Relaxed point defects in AgNaAl2O4 (P-3m1)

Each is one defect in a periodic cell, named by the atoms that it adds and removes. Nearby atoms may have rearranged, and its site needn't be the most stable one. Unless it was free, the lattice is the bulk crystal's, which may come from another functional.

Ag in place of one O atom (Ag13Al24Na12O47, charge +1), loosely relaxed in r2SCAN+rVV10:
96
Lattice="8.5956 4.9627 0 0 9.9254 0 0 0 11.3779" pbc="T T T"
Ag 4.329 2.529 0.011
Ag 1.574 2.702 0.023
Ag 0.004 5.007 0.009
Ag 2.957 5.036 0.017
Ag 5.847 4.995 0.008
Ag 4.261 7.489 0.01
Ag 7.009 7.692 0.025
Ag 2.731 9.965 0.008
Ag 5.628 10.008 0.019
Ag 0.019 9.25 1.375
O 1.444 2.474 2.141
O 0.002 4.94 2.125
O 2.864 4.936 2.126
O 4.296 7.415 2.127
O 7.154 7.44 2.143
O 5.733 9.899 2.127
O 4.302 12.377 2.126
O 5.703 4.907 2.161
O 1.459 7.4 2.165
O 2.894 9.87 2.164
O 7.141 12.363 2.162
Al 5.724 6.588 3.05
Al 0.001 1.726 3.083
Al 1.438 4.12 3.081
Al 4.261 4.097 3.079
Al 0.002 6.564 3.082
Al 2.894 6.558 3.089
Al 4.338 9.06 3.08
Al 7.16 9.083 3.081
Al 2.875 11.55 3.051
Al 5.705 11.521 3.089
Al 7.009 4.049 3.23
Al 1.593 9.011 3.241
O 7.212 5.732 4.011
O 0.002 8.288 4.044
O 1.387 10.695 4.015
O 0.002 3.301 4.091
O 2.861 3.272 4.083
O 1.435 5.76 4.09
O 4.305 5.754 4.088
O 2.92 8.207 4.145
O 5.737 8.236 4.084
O 4.294 10.718 4.089
O 7.164 10.723 4.089
O 5.681 13.17 4.141
Na 1.443 2.474 5.692
Na 0 4.92 5.721
Na 2.865 4.928 5.72
Na 5.68 4.942 5.718
Na 1.445 7.373 5.725
Na 4.311 7.411 5.732
Na 7.154 7.437 5.691
Na 0 9.911 5.694
Na 2.917 9.907 5.721
Na 5.732 9.892 5.721
Na 7.152 12.337 5.722
Na 4.287 12.374 5.731
O 0 1.678 7.241
O 1.477 9.048 7.226
O 7.118 14.01 7.226
O 1.437 4.123 7.331
O 4.282 4.108 7.332
O 0 6.577 7.301
O 2.88 6.578 7.329
O 5.725 6.599 7.302
O 4.314 9.071 7.333
O 7.158 9.086 7.332
O 5.716 11.541 7.331
O 2.872 11.562 7.304
Al 7.148 5.759 8.221
Al 0 8.226 8.247
Al 1.448 10.722 8.225
Al 0 3.291 8.313
Al 2.862 3.287 8.335
Al 1.438 5.765 8.333
Al 4.3 5.762 8.342
Al 2.869 8.247 8.31
Al 5.733 8.25 8.336
Al 4.296 10.725 8.344
Al 7.157 10.728 8.334
Al 5.726 13.21 8.31
O 0.001 9.875 9.009
O 1.428 7.432 9.238
O 7.168 12.395 9.24
O 1.422 2.447 9.256
O 0 4.949 9.286
O 2.868 4.943 9.298
O 5.754 4.94 9.251
O 4.301 7.421 9.285
O 7.173 7.411 9.256
O 2.842 9.903 9.252
O 5.727 9.906 9.301
O 4.294 12.385 9.287
Ag 8.561 5.755 10.859
Ag 1.454 7.42 11.343
Ag 7.148 12.392 11.344

Ag in place of one O atom (Ag13Al24Na12O47, charge +3), loosely relaxed in r2SCAN+rVV10:
96
Lattice="8.5956 4.9627 0 0 9.9254 0 0 0 11.3779" pbc="T T T"
Ag 1.557 2.671 0.048
Ag 0.003 4.992 0
Ag 2.962 4.995 0.002
Ag 5.831 4.972 0.003
Ag 2.702 9.938 -0.001
Ag 5.583 10.027 0.001
Ag 6.946 7.767 0.066
Ag 0.081 9.155 1.19
O 1.403 2.468 2.135
O 5.773 4.923 2.125
O 0.004 4.96 2.109
O 2.873 4.956 2.102
O 4.305 7.432 2.109
O 7.196 7.436 2.149
O 1.442 7.468 2.129
O 2.823 9.883 2.131
O 5.727 9.922 2.103
O 4.295 12.394 2.101
O 7.169 12.438 2.118
Al 5.737 6.608 3.038
Al 2.865 11.568 3.037
Al 4.262 4.109 3.06
Al 1.444 4.161 3.07
Al 0.005 6.587 3.056
Al 2.912 6.576 3.072
Al 4.341 9.072 3.062
Al 7.159 9.125 3.072
Al 5.693 11.54 3.07
Al 0.002 1.817 3.193
Al 6.997 4.049 3.25
Al 1.612 9.011 3.274
O 7.246 5.736 3.98
O 0.004 8.341 3.984
O 1.357 10.704 3.984
O 2.845 3.283 4.054
O 0.007 3.362 4.121
O 1.446 5.807 4.055
O 4.335 5.754 4.053
O 2.941 8.214 4.137
O 5.758 8.252 4.061
O 4.267 10.72 4.051
O 7.159 10.774 4.052
O 5.668 13.177 4.124
Na 1.454 2.48 5.734
Na 0.003 4.946 5.733
Na 2.87 4.924 5.722
Na 5.681 4.938 5.739
Na 1.463 7.366 5.742
Na 4.328 7.405 5.736
Na 7.152 7.445 5.73
Na 0.003 9.902 5.722
Na 2.921 9.904 5.745
Na 5.731 9.893 5.723
Na 7.144 12.335 5.739
Na 4.28 12.368 5.736
O 0.005 1.645 7.292
O 1.44 4.099 7.348
O 4.294 4.094 7.347
O 0 6.563 7.306
O 2.887 6.561 7.33
O 5.736 6.582 7.322
O 1.468 9.041 7.251
O 4.31 9.06 7.344
O 7.159 9.065 7.347
O 2.866 11.548 7.331
O 5.716 11.53 7.337
O 7.135 14.003 7.253
Al 7.151 5.733 8.236
Al 0.002 3.283 8.332
Al 2.868 3.272 8.347
Al 1.444 5.745 8.33
Al 4.303 5.747 8.347
Al 0.006 8.196 8.265
Al 2.875 8.226 8.314
Al 5.732 8.234 8.345
Al 1.454 10.695 8.257
Al 4.298 10.709 8.349
Al 7.158 10.709 8.335
Al 5.728 13.189 8.319
O 0.011 9.826 9.093
O 1.436 7.404 9.236
O 1.423 2.432 9.305
O 0.003 4.936 9.294
O 2.875 4.925 9.306
O 5.764 4.923 9.279
O 4.305 7.403 9.293
O 7.178 7.397 9.295
O 2.841 9.881 9.278
O 5.725 9.89 9.308
O 4.296 12.368 9.302
O 7.168 12.372 9.251
Ag 8.437 5.905 10.82
Ag 1.497 7.333 11.307
Ag 7.115 12.348 11.323
Ag 4.306 2.517 11.376
Ag 4.253 7.47 11.377

Ag in place of one O atom (Ag13Al24Na12O47, charge -1), loosely relaxed in r2SCAN+rVV10:
96
Lattice="8.5956 4.9627 0 0 9.9254 0 0 0 11.3779" pbc="T T T"
Ag 4.294 2.593 0.014
Ag 2.909 5.059 0.021
Ag 5.827 5.092 0.024
Ag 1.38 7.542 0.008
Ag 4.227 7.523 0.007
Ag 2.656 10.033 0.002
Ag 8.588 10.013 0.018
Ag 5.599 10.108 0.019
Ag 7.189 12.553 0.005
Ag 1.501 2.704 0.08
Ag 6.909 7.875 0.193
Ag 0.028 9.79 1.32
O 2.876 4.919 2.134
O 1.457 7.358 2.15
O 4.309 7.408 2.139
O 5.737 9.883 2.137
O 4.306 12.374 2.129
O 1.453 2.458 2.245
O 0.006 4.908 2.152
O 5.718 4.923 2.199
O 2.898 9.891 2.166
O 7.156 12.33 2.151
O 7.17 7.408 2.336
Al 1.448 4.102 3.115
Al 4.3 4.093 3.088
Al 0.009 6.558 3.078
Al 2.884 6.565 3.08
Al 5.737 6.573 3.125
Al 4.314 9.056 3.084
Al 7.168 9.061 3.137
Al 2.878 11.539 3.095
Al 5.73 11.526 3.08
Al 0.01 1.657 3.203
Al 1.473 9.025 3.167
Al 7.139 13.986 3.177
O 2.908 3.28 4.115
O 1.45 5.739 4.098
O 4.29 5.756 4.105
O 0.01 8.179 4.128
O 2.878 8.216 4.105
O 5.693 8.254 4.139
O 1.451 10.695 4.136
O 4.311 10.723 4.092
O 7.165 10.699 4.102
O 5.728 13.164 4.112
O 0.032 3.303 4.176
O 7.174 5.709 4.165
Na 1.482 2.456 5.699
Na 0.011 4.93 5.718
Na 2.872 4.916 5.712
Na 5.683 4.902 5.689
Na 1.466 7.353 5.697
Na 4.283 7.399 5.708
Na 7.152 7.432 5.695
Na 0.023 9.841 5.696
Na 2.921 9.878 5.692
Na 5.728 9.887 5.717
Na 7.156 12.308 5.697
Na 4.316 12.358 5.71
O 0.026 1.633 7.176
O 5.701 6.561 7.244
O 1.517 8.996 7.206
O 7.108 13.962 7.198
O 1.444 4.117 7.309
O 4.272 4.073 7.315
O 2.881 6.549 7.325
O 0.01 6.561 7.3
O 4.33 9.045 7.318
O 7.165 9.096 7.296
O 2.901 11.527 7.28
O 5.723 11.524 7.33
Al 7.153 5.719 8.138
Al 0.014 8.18 8.244
Al 1.463 10.684 8.195
Al 0.007 3.26 8.267
Al 2.864 3.257 8.321
Al 1.446 5.741 8.337
Al 4.308 5.734 8.321
Al 2.879 8.22 8.305
Al 5.745 8.219 8.309
Al 4.305 10.698 8.332
Al 7.164 10.707 8.336
Al 5.733 13.187 8.305
O 0.025 9.812 8.94
O 7.181 7.372 9.108
O 1.433 2.417 9.186
O 5.752 4.915 9.203
O 2.859 9.877 9.228
O 7.171 12.374 9.25
O 0.006 4.927 9.27
O 2.874 4.917 9.291
O 1.441 7.403 9.252
O 4.311 7.396 9.264
O 5.735 9.885 9.288
O 4.296 12.363 9.28
Ag 8.321 6.026 10.596

Ag in place of one O atom (Ag13Al24Na12O47, charge +2, atomic moments summing to 0.8 μB), loosely relaxed in r2SCAN+rVV10:
96
Lattice="8.5956 4.9627 0 0 9.9254 0 0 0 11.3779" pbc="T T T"
Ag 4.316 2.525 0.004
Ag 1.567 2.684 0.034
Ag 0.003 4.997 0.004
Ag 2.96 5.012 0.007
Ag 5.831 4.984 0.004
Ag 4.253 7.479 0.003
Ag 6.968 7.741 0.045
Ag 2.711 9.95 0.002
Ag 5.598 10.023 0.01
Ag 0.067 9.188 1.283
O 1.424 2.471 2.138
O 2.87 4.948 2.114
O 5.739 4.917 2.141
O 0.004 4.95 2.117
O 1.45 7.433 2.145
O 4.3 7.425 2.119
O 7.176 7.44 2.145
O 2.859 9.877 2.149
O 5.73 9.913 2.115
O 4.3 12.386 2.114
O 7.157 12.4 2.138
Al 5.731 6.6 3.043
Al 2.871 11.561 3.045
Al 0.001 1.777 3.141
Al 1.442 4.141 3.076
Al 4.265 4.105 3.069
Al 0.004 6.574 3.072
Al 2.903 6.568 3.082
Al 4.339 9.068 3.071
Al 7.16 9.105 3.077
Al 5.702 11.533 3.08
Al 7.007 4.05 3.235
Al 1.603 9.012 3.264
O 7.232 5.735 3.992
O 0.005 8.314 4.014
O 1.37 10.701 4.001
O 0.005 3.333 4.107
O 2.855 3.28 4.069
O 1.441 5.784 4.074
O 4.321 5.755 4.07
O 2.931 8.211 4.144
O 5.747 8.246 4.073
O 4.281 10.721 4.071
O 7.163 10.748 4.072
O 5.677 13.175 4.131
Na 1.446 2.478 5.712
Na 0.001 4.932 5.728
Na 2.868 4.926 5.72
Na 5.683 4.939 5.726
Na 1.453 7.369 5.735
Na 4.321 7.408 5.734
Na 7.153 7.443 5.711
Na 0.001 9.907 5.707
Na 2.916 9.908 5.735
Na 5.731 9.894 5.722
Na 7.15 12.338 5.73
Na 4.284 12.371 5.733
O 1.472 9.043 7.239
O 7.127 14.006 7.24
O 0.002 1.659 7.267
O 1.439 4.11 7.338
O 4.288 4.1 7.338
O 0 6.57 7.304
O 2.884 6.569 7.328
O 5.732 6.589 7.312
O 4.312 9.065 7.338
O 7.158 9.075 7.339
O 5.717 11.535 7.333
O 2.868 11.554 7.317
Al 7.152 5.744 8.23
Al 1.449 10.707 8.245
Al 0.001 3.285 8.322
Al 2.865 3.278 8.34
Al 1.441 5.753 8.33
Al 4.302 5.753 8.342
Al 0.003 8.211 8.257
Al 2.873 8.236 8.311
Al 5.733 8.24 8.34
Al 4.297 10.716 8.345
Al 7.157 10.717 8.334
Al 5.727 13.199 8.314
O 0.007 9.849 9.055
O 1.433 7.416 9.237
O 7.168 12.382 9.247
O 1.422 2.439 9.28
O 0.002 4.941 9.289
O 2.871 4.933 9.3
O 5.758 4.93 9.264
O 4.303 7.411 9.288
O 7.175 7.402 9.275
O 2.842 9.891 9.265
O 5.726 9.897 9.304
O 4.295 12.376 9.293
Ag 8.481 5.837 10.85
Ag 1.478 7.366 11.321
Ag 7.131 12.368 11.333

Ag in place of one Al atom (Ag13Al23Na12O48, charge -2), loosely relaxed in r2SCAN+rVV10:
96
Lattice="8.5956 4.9627 0 0 9.9254 0 0 0 11.3779" pbc="T T T"
Ag 0.002 4.962 0.012
Ag 5.728 4.961 0.013
Ag 2.867 9.925 0.013
Ag 2.867 4.966 0.054
Ag 1.436 7.44 0.054
Ag 4.292 7.443 0.055
Ag 5.728 9.928 0.053
Ag 4.302 12.406 0.056
Ag 7.159 12.401 0.054
O 1.844 2.718 1.974
O 6.751 7.681 1.974
O 0 9.45 1.974
O 5.707 4.949 2.099
O 0 4.989 2.098
O 2.889 9.912 2.098
Ag -0.001 1.654 2.197
O 2.9 5.018 2.153
O 1.462 7.387 2.153
O 4.233 7.447 2.154
O 5.696 9.979 2.153
O 7.133 12.348 2.153
O 4.362 12.409 2.154
Al 1.431 4.148 3.084
Al 4.291 4.132 3.084
Al 7.152 4.13 3.085
Al 0 6.624 3.084
Al 2.865 6.617 3.106
Al 5.721 6.609 3.085
Al 1.444 9.093 3.085
Al 4.304 9.095 3.085
Al 7.164 9.11 3.085
Al 2.874 11.572 3.084
Al 5.73 11.579 3.106
O 2.883 3.319 4.12
O 0 3.486 4.084
O 7.009 5.7 4.084
O 1.438 5.811 4.106
O 4.277 5.784 4.107
O -0.001 8.25 4.12
O 2.88 8.256 4.106
O 5.712 8.281 4.12
O 1.585 10.664 4.083
O 4.318 10.747 4.106
O 7.157 10.773 4.106
O 5.714 13.217 4.107
Na 0 0.065 5.567
Na 1.376 2.449 5.566
Na 7.22 7.411 5.567
Na 5.694 4.941 5.697
Na 0 5.006 5.697
Na 2.852 4.959 5.695
Na 4.307 7.435 5.695
Na 1.435 7.457 5.695
Na 2.901 9.904 5.697
Na 5.743 9.921 5.695
Na 4.287 12.397 5.696
Na 7.16 12.419 5.695
O 0 1.654 7.274
O 1.435 4.145 7.315
O 4.292 4.132 7.337
O 0 6.622 7.337
O 2.865 6.616 7.338
O 5.721 6.613 7.314
O 1.44 9.092 7.314
O 4.302 9.095 7.337
O 7.161 9.107 7.314
O 2.875 11.576 7.314
O 5.731 11.579 7.338
O 7.155 14.054 7.315
Al 1.431 0.828 8.283
Al 0 3.306 8.283
Al 2.861 3.305 8.319
Al 1.434 5.79 8.342
Al 4.296 5.79 8.342
Al 7.164 5.79 8.283
Al 0 8.275 8.319
Al 2.865 8.269 8.341
Al 5.734 8.268 8.319
Al 4.299 10.753 8.342
Al 7.162 10.752 8.341
Al 5.73 13.231 8.342
O 0 0.014 9.228
O 1.421 2.474 9.229
O 7.175 7.437 9.228
O 4.292 2.48 9.29
O 0 4.954 9.272
O 2.862 4.958 9.289
O 5.737 4.966 9.271
O 1.43 7.449 9.289
O 4.303 7.443 9.289
O 2.858 9.929 9.272
O 5.733 9.92 9.289
O 7.165 12.411 9.289
Ag 1.467 2.501 11.321
Ag 7.13 7.462 11.32
Ag 0 9.887 11.319

Ag in place of one Al atom (Ag13Al23Na12O48, charge -1, atomic moments summing to 1 μB), loosely relaxed in r2SCAN+rVV10:
96
Lattice="8.5956 4.9627 0 0 9.9254 0 0 0 11.3779" pbc="T T T"
Ag 4.297 2.482 0.024
Ag 2.865 4.965 0.012
Ag 1.431 7.443 0.025
Ag 4.292 7.445 0.012
Ag 2.864 9.926 0.013
Ag 5.725 9.93 0.013
Ag 7.161 12.404 0.012
O 6.828 7.637 1.944
O 1.645 2.594 2.031
O 0.008 9.678 2.028
O 2.87 4.986 2.115
O 5.708 4.954 2.085
O 1.433 7.422 2.127
O 4.224 7.449 2.11
O 2.874 9.919 2.109
O 8.591 9.947 2.087
O 5.688 9.985 2.111
O 4.314 12.415 2.127
O 7.143 12.388 2.115
Al 5.68 6.628 3.021
Ag 8.579 6.624 2.97
Al 7.128 9.135 3.023
Al 4.284 4.135 3.063
Al 1.437 4.168 3.059
Al 2.852 6.618 3.074
Al 1.463 9.083 3.099
Al 4.295 9.098 3.064
Al 2.892 11.559 3.1
Al 5.721 11.588 3.074
Al 8.588 11.59 3.064
Al 7.136 14.039 3.056
O 2.864 3.318 4.092
O 5.711 3.298 4.076
O 6.984 5.707 4.093
O 1.431 5.811 4.078
O 4.269 5.78 4.066
O 2.892 8.233 4.088
O 5.717 8.277 4.069
O 8.577 8.47 4.096
O 4.343 10.748 4.089
O 7.155 10.782 4.067
O 8.585 13.23 4.091
O 1.679 10.609 4.184
Na 0.02 0.021 5.633
Na 1.423 2.453 5.634
Na 7.173 7.439 5.628
Na 5.687 4.937 5.699
Na 0.001 5.014 5.701
Na 2.853 4.962 5.688
Na 4.315 7.422 5.682
Na 1.439 7.458 5.69
Na 2.958 9.872 5.742
Na 5.757 9.921 5.682
Na 4.289 12.394 5.69
Na 7.158 12.418 5.688
O 0.008 1.65 7.283
O 1.439 4.133 7.308
O 4.297 4.128 7.321
O 0.007 6.622 7.322
O 2.87 6.614 7.323
O 5.732 6.611 7.304
O 1.444 9.09 7.321
O 4.317 9.087 7.333
O 7.169 9.1 7.305
O 2.878 11.573 7.321
O 5.735 11.577 7.323
O 7.168 14.057 7.307
Al 0.008 3.304 8.293
Al 2.869 3.302 8.32
Al 1.439 5.786 8.327
Al 4.303 5.786 8.325
Al 7.17 5.786 8.292
Al 0.008 8.272 8.319
Al 2.872 8.265 8.336
Al 5.741 8.265 8.314
Al 1.441 10.748 8.304
Al 4.307 10.749 8.336
Al 7.169 10.75 8.325
Al 5.737 13.231 8.326
O 0.004 0.008 9.249
O 7.181 7.434 9.234
O 1.429 2.474 9.25
O 0.005 4.955 9.261
O 2.869 4.956 9.272
O 5.74 4.962 9.26
O 1.437 7.44 9.28
O 4.309 7.437 9.273
O 2.871 9.922 9.276
O 5.743 9.92 9.273
O 4.304 12.405 9.279
O 7.17 12.407 9.271
Ag 7.139 7.457 11.315
Ag -0.001 9.917 11.35
Ag 1.437 2.485 11.351
Ag -0.001 4.962 11.372
Ag 5.731 4.964 11.37

Al in place of one O atom (Ag12Al25Na12O47, charge +1), loosely relaxed in r2SCAN+rVV10:
96
Lattice="8.5956 4.9627 0 0 9.9254 0 0 0 11.3779" pbc="T T T"
Ag 2.905 4.905 0.008
Ag 0 5.037 0.025
Ag 4.335 7.406 0.001
Ag 2.797 9.856 0.002
Ag 5.686 9.868 0.009
Ag 4.24 12.357 0
Ag 8.582 5.055 0.081
Al 0.041 7.975 1.238
O 1.427 2.49 2.114
O 5.735 4.932 2.141
O 2.848 4.98 2.141
O 4.278 7.442 2.119
O 7.171 7.457 2.112
O 2.858 9.891 2.146
O 5.751 9.945 2.131
O 4.32 12.401 2.112
O 0.003 4.986 2.242
O 1.36 7.467 2.333
O 7.255 12.429 2.284
Al 5.725 6.621 3.029
Al 2.873 11.582 3.029
Al 0.001 1.768 3.098
Al 1.44 4.139 3.091
Al 4.272 4.132 3.066
Al 2.89 6.598 3.118
Al 4.326 9.095 3.069
Al 7.161 9.103 3.087
Al 5.711 11.563 3.108
Al 7.055 4.118 3.236
Al 1.548 9.08 3.263
Al 0.004 6.526 3.351
O 1.377 0.819 4.004
O 7.22 5.78 3.996
O 0.001 3.308 4.113
O 2.858 3.287 4.061
O 5.679 3.296 4.123
O 4.322 5.786 4.071
O 2.928 8.264 4.143
O 5.744 8.257 4.06
O 4.281 10.75 4.067
O 1.469 5.771 4.181
O 7.127 10.742 4.169
O 8.59 13.318 4.159
Na 1.442 2.484 5.719
Na 4.265 2.483 5.71
Na 2.897 4.94 5.714
Na 5.695 5.001 5.725
Na 8.592 5.04 5.722
Na 4.341 7.446 5.711
Na 7.154 7.447 5.718
Na 1.48 7.46 5.748
Na 5.706 9.909 5.716
Na 8.594 9.862 5.744
Na 2.907 9.971 5.729
Na 7.113 12.426 5.745
O 7.15 4.209 7.231
O 1.443 9.181 7.222
O 8.587 11.557 7.171
O 2.859 1.677 7.332
O 1.454 4.134 7.301
O 4.3 4.137 7.317
O 2.931 6.6 7.252
O 5.739 6.638 7.332
O 8.594 6.674 7.313
O 4.299 9.105 7.318
O 7.137 9.097 7.307
O 5.67 11.565 7.265
Al 1.426 5.801 8.227
Al 2.872 8.293 8.25
Al 7.17 10.766 8.238
Al 8.593 13.283 8.204
Al 1.422 0.849 8.321
Al 2.864 3.325 8.335
Al 5.724 3.328 8.261
Al 4.301 5.805 8.323
Al 7.171 5.811 8.323
Al 5.729 8.286 8.337
Al 8.594 8.297 8.331
Al 4.292 10.768 8.328
O 1.426 7.477 8.995
O 7.171 12.438 9.032
O 0 4.997 9.207
O 8.594 4.981 9.221
O 1.432 2.507 9.283
O 4.307 2.494 9.282
O 2.861 4.991 9.264
O 5.738 4.965 9.264
O 4.284 7.457 9.278
O 7.16 7.469 9.285
O 2.853 9.925 9.265
O 5.732 9.953 9.276
Ag 1.6 7.259 11.031
Ag 6.977 12.244 11.078
Ag 1.408 2.505 11.373
Ag 5.774 4.907 11.376
Ag 7.178 7.473 11.374

Al in place of one O atom (Ag12Al25Na12O47, charge +3), loosely relaxed in r2SCAN+rVV10:
96
Lattice="8.5956 4.9627 0 0 9.9254 0 0 0 11.3779" pbc="T T T"
Ag 5.667 9.865 0.001
Ag 8.594 9.947 0.001
Al -0.001 8.299 1.279
O 1.411 2.478 2.103
O 5.744 4.93 2.141
O 0.001 4.987 2.128
O 2.856 4.98 2.108
O 4.284 7.438 2.107
O 7.185 7.442 2.104
O 1.36 7.491 2.099
O 2.853 9.893 2.139
O 5.74 9.943 2.108
O 4.312 12.4 2.108
O 7.237 12.456 2.102
Al 2.868 1.661 3.026
Al 5.727 6.623 3.026
Al 0 1.808 3.135
Al 1.445 4.148 3.053
Al 4.263 4.128 3.055
Al 2.923 6.58 3.1
Al 4.332 9.089 3.055
Al 7.151 9.11 3.053
Al 5.673 11.543 3.101
Al 0 6.521 3.206
Al 7.002 4.134 3.261
Al 1.594 9.097 3.261
O 1.361 0.819 3.994
O 2.848 3.298 4.045
O 7.236 5.782 3.994
O 5.748 8.262 4.044
O 0.002 8.352 3.991
O 0.001 3.361 4.087
O 1.454 5.815 4.078
O 4.327 5.771 4.067
O 2.9 8.225 4.108
O 4.268 10.733 4.066
O 7.142 10.778 4.078
O 5.696 13.187 4.108
Na 0.001 0.042 5.739
Na 1.446 2.501 5.732
Na 4.273 2.478 5.732
Na 0 4.934 5.745
Na 2.87 4.956 5.724
Na 5.686 4.988 5.749
Na 4.322 7.441 5.732
Na 7.15 7.464 5.732
Na 5.725 9.918 5.724
Na 2.911 9.95 5.75
Na 1.464 7.424 5.752
Na 7.133 12.386 5.752
O 0 1.692 7.302
O 2.862 1.664 7.333
O 1.437 4.139 7.333
O 4.289 4.135 7.331
O 7.147 4.15 7.261
O 0.001 6.605 7.27
O 2.891 6.607 7.313
O 5.734 6.627 7.332
O 1.45 9.112 7.263
O 4.307 9.098 7.333
O 7.158 9.102 7.334
O 5.705 11.569 7.313
Al 1.434 0.836 8.302
Al 0 3.317 8.335
Al 2.865 3.313 8.341
Al 5.721 3.318 8.294
Al 1.434 5.787 8.295
Al 4.302 5.791 8.339
Al 7.162 5.798 8.302
Al 0 8.291 8.254
Al 2.875 8.28 8.295
Al 5.731 8.276 8.341
Al 4.294 10.753 8.34
Al 7.162 10.75 8.295
O 0 0.01 9.178
O 1.421 7.457 9.176
O 7.174 12.421 9.172
O 1.427 2.485 9.292
O 0 4.987 9.283
O 2.864 4.972 9.293
O 5.744 4.956 9.275
O 4.294 7.444 9.292
O 7.168 7.448 9.293
O 2.851 9.918 9.277
O 5.732 9.935 9.296
O 4.302 12.407 9.293
Ag 1.659 7.277 11.199
Ag 6.935 12.245 11.196
Ag 0.001 0.207 11.273
Ag 1.424 2.52 11.371
Ag 2.932 4.901 11.376
Ag 5.78 4.92 11.376
Ag 4.364 7.399 11.374
Ag 7.171 7.483 11.372
Ag 2.816 9.881 11.376
Ag 4.23 12.358 11.376

Al in place of one O atom (Ag12Al25Na12O47, charge +5), loosely relaxed in r2SCAN+rVV10:
96
Lattice="8.5956 4.9627 0 0 9.9254 0 0 0 11.3779" pbc="T T T"
Ag 1.375 2.566 0
Ag 5.77 4.921 0
Ag 2.828 5.027 0.008
Ag 8.561 4.983 0.01
Ag 7.218 7.434 0
Ag 5.653 9.924 0.009
Ag 7.065 12.415 -0.001
Al 2.873 8.27 1.212
O 1.373 2.474 2.094
O 4.25 2.478 2.092
O 2.839 5.014 2.122
O 5.715 4.962 2.101
O 4.203 7.5 2.092
O 7.156 7.46 2.102
O 1.486 7.56 2.074
O 2.792 9.826 2.075
O 5.673 9.924 2.123
O 8.575 9.97 2.092
O 7.141 12.462 2.093
Al 2.831 1.714 3.049
Al 4.241 4.128 3.048
Al 1.403 4.187 3.048
Al 5.753 6.605 3.046
Al 7.142 9.153 3.048
Al 5.673 11.581 3.048
Al 8.527 11.581 3.049
Al 6.984 4.067 3.159
Al 2.877 6.523 3.238
Al 8.566 6.808 3.159
Al 4.386 9.137 3.24
Al 1.499 9.061 3.343
O 7.245 5.743 3.925
O 8.563 13.314 3.949
O 1.347 0.817 3.95
O 2.804 3.33 4.039
O 7.115 10.797 4.04
O 5.649 3.29 4.083
O 4.332 5.795 4.063
O 1.381 5.86 4.057
O 5.744 8.241 4.065
O 2.897 8.254 4.133
O 8.572 8.352 4.083
O 4.212 10.764 4.058
Na 4.259 2.504 5.745
Na 8.53 5.001 5.748
Na 8.557 9.948 5.745
Na 1.416 2.533 5.752
Na 2.83 4.935 5.751
Na 5.681 4.966 5.756
Na 1.383 7.415 5.779
Na 4.31 7.437 5.766
Na 7.136 7.486 5.756
Na 2.866 9.984 5.779
Na 5.738 9.97 5.752
Na 7.11 12.397 5.753
O 2.832 1.693 7.334
O 7.116 4.144 7.322
O 2.836 6.611 7.295
O 5.721 6.622 7.326
O 8.565 6.654 7.322
O 1.399 9.118 7.26
O 4.288 9.127 7.296
O 8.546 11.589 7.334
O 4.264 4.146 7.356
O 1.398 4.152 7.36
O 7.137 9.122 7.356
O 5.7 11.602 7.359
Al 2.838 8.287 8.246
Al 1.386 0.851 8.289
Al 5.697 3.327 8.348
Al 1.402 5.794 8.315
Al 4.269 5.792 8.309
Al 7.137 5.805 8.334
Al 5.714 8.296 8.309
Al 8.563 8.291 8.348
Al 4.279 10.777 8.315
Al 8.552 13.263 8.289
Al 2.833 3.329 8.359
Al 7.129 10.77 8.359
O 8.582 4.971 9.235
O 1.415 7.48 9.198
O 4.253 7.47 9.192
O 2.826 9.922 9.197
O 1.401 2.488 9.316
O 4.259 2.493 9.317
O 2.835 5.002 9.31
O 5.705 4.987 9.308
O 7.129 7.455 9.308
O 5.681 9.933 9.311
O 8.566 9.953 9.317
O 7.141 12.431 9.316
Ag 4.538 7.304 11.185
Ag 1.151 7.362 11.195
Ag 2.795 10.214 11.194
Ag 4.262 2.564 11.375
Ag 8.505 9.917 11.375
